Relaxed crystal structures

Ta2GeC (P63/mmc), relaxed in r2SCAN:
{"group": "P6_3/mmc", "cell": {"a": 3.256, "c": 12.317}, "sites": [["Ta", "4f", "1/3", "2/3", 0.5936], ["Ge", "2c", "1/3", "2/3", 0.25], ["C", "2a", 0, 0, 0]]}

TaW2C (I4/mmm), relaxed in r2SCANh:
{"group": "I4/mmm", "cell": {"a": 3.2, "c": 10.83}, "sites": [["Ta", "2a", 0, 0, 0], ["C", "2b", 0, 0, 0.5], ["W", "4e", 0, 0, 0.3114]]}

ScW2C (I4/mmm), relaxed in r2SCANh:
{"group": "I4/mmm", "cell": {"a": 3.329, "c": 10.59}, "sites": [["Sc", "2a", 0, 0, 0], ["C", "2b", 0, 0, 0.5], ["W", "4e", 0, 0, 0.3087]]}

ZrMo2C (I4/mmm), relaxed in r2SCAN:
{"group": "I4/mmm", "cell": {"a": 3.321, "c": 10.733}, "sites": [["Zr", "2a", 0, 0, 0], ["C", "2b", 0, 0, 0.5], ["Mo", "4e", 0, 0, 0.3079]]}

NbMo2C (I4/mmm), relaxed in r2SCAN:
{"group": "I4/mmm", "cell": {"a": 3.203, "c": 10.834}, "sites": [["Nb", "2a", 0, 0, 0], ["C", "2b", 0, 0, 0.5], ["Mo", "4e", 0, 0, 0.3101]]}

TaMo2C (I4/mmm), relaxed in r2SCAN:
{"group": "I4/mmm", "cell": {"a": 3.187, "c": 10.855}, "sites": [["Ta", "2a", 0, 0, 0], ["C", "2b", 0, 0, 0.5], ["Mo", "4e", 0, 0, 0.3104]]}
